Relaxed structures: SrRh6Ge3Si

One point defect at a time was put into SrRh6Ge3Si: Ge vacancy; Ge-on-Rh antisite (12-fold site); C interstitial. The perfect cell has 33 atoms. Its lattice was held, and the atoms relaxed.

SrRh6Ge3Si (P-6m2), relaxed in r2SCAN:
{"group": "P-6m2", "cell": {"a": 7.154, "c": 3.829}, "sites": [["Ge", "3k", 0.3989, 0.1995, 0.5], ["Rh", "3j", 0.5308, 0.0616, 0], ["Rh", "3k", 0.2048, 0.4097, 0.5], ["Si", "1c", "1/3", "2/3", 0], ["Sr", "1a", 0, 0, 0]]}

SrRh6Ge3Si (P-6m2), relaxed in PBEsol:
{"group": "P-6m2", "cell": {"a": 7.121, "c": 3.806}, "sites": [["Ge", "3k", 0.3979, 0.1989, 0.5], ["Rh", "3j", 0.531, 0.062, 0], ["Rh", "3k", 0.2048, 0.4096, 0.5], ["Si", "1c", "1/3", "2/3", 0], ["Sr", "1a", 0, 0, 0]]}

A neutral Ge vacancy in SrRh6Ge3Si (P-6m2), 33-atom cell, relaxed in r2SCAN:
32
Lattice="7.1541 0 3.8293 -3.5771 6.1956 3.8293 -3.5771 -6.1956 3.8293" pbc="T T T"
Rh -1.439 -3.281 3.829
Rh 1.457 -3.25 3.809
Si -3.568 -2.083 3.839
Si 3.571 -2.062 3.829
Sr 0.016 -0.009 3.829
Rh -3.574 0.372 3.84
Rh 3.543 0.363 3.85
Rh -2.109 2.909 3.818
Rh 2.122 2.887 3.83
Ge -1.309 -4.961 5.728
Rh -3.547 -3.672 5.742
Rh 3.592 -3.625 5.742
Rh -4.963 -1.265 5.744
Rh -2.17 -1.288 5.746
Rh 4.962 -1.262 5.74
Ge -5.023 1.245 5.741
Ge 5.002 1.242 5.735
Rh -0.004 2.529 5.748
Ge -3.571 3.737 5.721
Ge 3.565 3.727 5.747
Rh -1.376 4.934 5.715
Rh 1.358 4.897 5.746
Ge 0.065 -2.582 5.76
Rh 2.193 -1.275 5.772
Ge -2.152 1.243 5.752
Ge 2.132 1.224 5.766
Sr 3.473 -6.114 7.603
Si -3.557 -2.065 7.649
Rh -3.591 0.37 7.626
Rh 1.461 -3.27 7.691
Sr -0.123 0.049 7.714
Rh 2.122 2.905 7.659

A neutral Ge vacancy in SrRh6Ge3Si (P-6m2), 33-atom cell, relaxed in PBEsol:
32
Lattice="7.1213 0 3.8062 -3.5606 6.1672 3.8062 -3.5606 -6.1672 3.8062" pbc="T T T"
Rh -1.431 -3.27 3.803
Rh 1.448 -3.247 3.792
Si -3.554 -2.074 3.815
Si 3.554 -2.052 3.806
Sr 0.017 -0.01 3.806
Rh -3.558 0.374 3.816
Rh 3.536 0.37 3.82
Rh -2.103 2.894 3.796
Rh 2.116 2.875 3.809
Ge -1.315 -4.939 5.695
Rh -3.532 -3.657 5.709
Rh 3.564 -3.616 5.707
Ge 0.059 -2.559 5.724
Rh -4.939 -1.26 5.709
Rh -2.159 -1.28 5.71
Rh 2.183 -1.268 5.735
Rh 4.936 -1.26 5.706
Ge -5.005 1.235 5.708
Ge -2.134 1.233 5.716
Ge 2.118 1.216 5.729
Ge 4.986 1.231 5.703
Rh -0.001 2.523 5.712
Ge -3.555 3.725 5.69
Ge 3.549 3.717 5.711
Rh -1.371 4.911 5.684
Rh 1.353 4.889 5.712
Sr 3.46 -6.09 7.559
Rh 1.452 -3.268 7.636
Si -3.541 -2.052 7.604
Rh -3.565 0.376 7.589
Rh 2.114 2.891 7.612
Sr -0.117 0.049 7.666

A neutral Ge-on-Rh antisite (12-fold site) in SrRh6Ge3Si (P-6m2), 33-atom cell, relaxed in r2SCAN:
33
Lattice="7.1541 0 3.8293 -3.5771 6.1956 3.8293 -3.5771 -6.1956 3.8293" pbc="T T T"
Rh -1.454 -3.292 3.849
Si 3.565 -2.058 3.829
Sr -0.027 0.015 3.829
Rh 3.582 0.4 3.84
Rh -2.113 2.934 3.838
Si 0.077 4.081 3.957
Ge 1.437 -4.96 5.744
Rh 3.571 -3.682 5.703
Rh -3.615 -3.589 5.747
Ge -0.01 -2.458 5.733
Ge -4.893 -1.306 5.744
Rh -2.277 -1.27 5.741
Rh 2.193 -1.275 5.723
Rh 4.969 -1.255 5.704
Ge 2.106 1.199 5.744
Ge 5.036 1.237 5.734
Ge -4.984 1.362 5.742
Ge 3.482 3.635 5.746
Ge -3.563 3.772 5.744
Ge -1.453 -4.958 5.754
Ge -2.13 1.216 5.754
Rh -0.006 2.52 5.783
Rh -1.377 4.934 5.765
Rh 1.397 4.944 5.785
Si 3.658 -2.107 7.531
Rh -1.453 -3.291 7.639
Rh 1.469 -3.25 7.648
Sr -7.124 0.023 7.645
Rh 3.557 0.363 7.65
Rh -2.132 2.894 7.648
Sr -0.005 -0.038 7.672
Rh -3.605 0.353 7.67
Rh 2.123 2.905 7.659

A neutral Ge-on-Rh antisite (12-fold site) in SrRh6Ge3Si (P-6m2), 33-atom cell, relaxed in PBEsol:
33
Lattice="7.1213 0 3.8062 -3.5606 6.1672 3.8062 -3.5606 -6.1672 3.8062" pbc="T T T"
Rh -1.443 -3.278 3.827
Si 3.549 -2.049 3.806
Sr -0.026 0.015 3.806
Rh 3.563 0.4 3.817
Rh -2.105 2.915 3.818
Si 0.076 4.064 3.931
Ge -1.455 -4.938 5.72
Ge 1.434 -4.939 5.709
Rh 3.555 -3.667 5.667
Rh -3.598 -3.572 5.712
Ge -0.012 -2.438 5.699
Ge -4.884 -1.292 5.709
Rh -2.266 -1.265 5.707
Rh 2.182 -1.269 5.691
Rh 4.947 -1.249 5.668
Ge -2.115 1.206 5.719
Ge 2.091 1.192 5.708
Ge 5.02 1.229 5.7
Ge -4.962 1.349 5.708
Ge 3.472 3.623 5.711
Ge -3.547 3.76 5.71
Rh -1.37 4.912 5.728
Rh -0.005 2.507 5.75
Rh 1.393 4.922 5.751
Si 3.64 -2.098 7.488
Rh -1.443 -3.278 7.592
Rh 1.459 -3.24 7.599
Sr -7.093 0.022 7.599
Sr -0.005 -0.036 7.626
Rh -3.586 0.357 7.625
Rh 3.544 0.366 7.601
Rh -2.125 2.882 7.602
Rh 2.117 2.889 7.612

A neutral C interstitial in SrRh6Ge3Si (P-6m2), 33-atom cell, relaxed in r2SCAN:
34
Lattice="7.1541 0 3.8293 -3.5771 6.1956 3.8293 -3.5771 -6.1956 3.8293" pbc="T T T"
Sr -3.555 -6.142 3.821
Rh -1.503 -3.245 3.818
Rh 1.447 -3.244 3.833
C -2.17 -1.242 3.829
Sr 0.13 0.086 3.829
Rh -3.571 0.338 3.841
Rh 3.571 0.38 3.822
Rh -2.095 2.892 3.826
Rh 2.105 2.919 3.836
Si -0.016 4.139 3.859
Ge 1.449 -4.963 5.722
Ge -1.416 -4.929 5.73
Rh 3.576 -3.644 5.714
Rh 2.216 -1.257 5.727
Rh 5.055 -1.204 5.719
Ge -5.009 1.25 5.744
Ge 5.047 1.275 5.734
Ge -3.512 3.755 5.708
Rh 1.393 4.946 5.744
Rh -1.362 4.952 5.729
Rh -3.567 -3.631 5.76
Ge 0.041 -2.445 5.754
Rh -4.954 -1.26 5.774
Rh -2.102 -1.199 5.769
Ge -2.091 1.294 5.779
Ge 2.168 1.256 5.758
Rh 0.021 2.557 5.758
Ge 3.571 3.753 5.765
Si -0.01 4.129 7.628
Rh 1.358 -3.335 7.659
Si 3.299 -2.215 7.659
Sr 0.048 0.01 7.666
Rh -3.585 0.419 7.654
Rh 2.138 2.899 7.663

A neutral C interstitial in SrRh6Ge3Si (P-6m2), 33-atom cell, relaxed in PBEsol:
34
Lattice="7.1213 0 3.8062 -3.5606 6.1672 3.8062 -3.5606 -6.1672 3.8062" pbc="T T T"
Sr -3.54 -6.114 3.798
Rh -1.497 -3.217 3.794
Rh 1.435 -3.23 3.81
C -2.129 -1.218 3.806
Sr 0.136 0.09 3.806
Rh -3.544 0.329 3.819
Rh 3.555 0.381 3.799
Rh -2.089 2.874 3.803
Rh 2.098 2.905 3.814
Si -0.017 4.119 3.837
Ge -1.416 -4.908 5.694
Ge 1.448 -4.943 5.688
Rh -3.552 -3.616 5.727
Rh 3.558 -3.628 5.678
Ge 0.037 -2.429 5.719
Rh -4.933 -1.255 5.741
Rh 2.204 -1.251 5.692
Rh -2.102 -1.199 5.742
Rh 5.022 -1.205 5.676
Ge -4.994 1.24 5.709
Ge 2.153 1.244 5.725
Ge -2.08 1.282 5.744
Ge 5.026 1.263 5.7
Rh 0.021 2.543 5.724
Ge -3.5 3.742 5.674
Ge 3.555 3.742 5.731
Rh -1.358 4.931 5.695
Rh 1.385 4.922 5.709
Rh 1.352 -3.32 7.612
Si 3.295 -2.198 7.612
Sr 0.047 0.008 7.62
Rh -3.57 0.42 7.608
Rh 2.13 2.883 7.617
Si -0.012 4.109 7.582
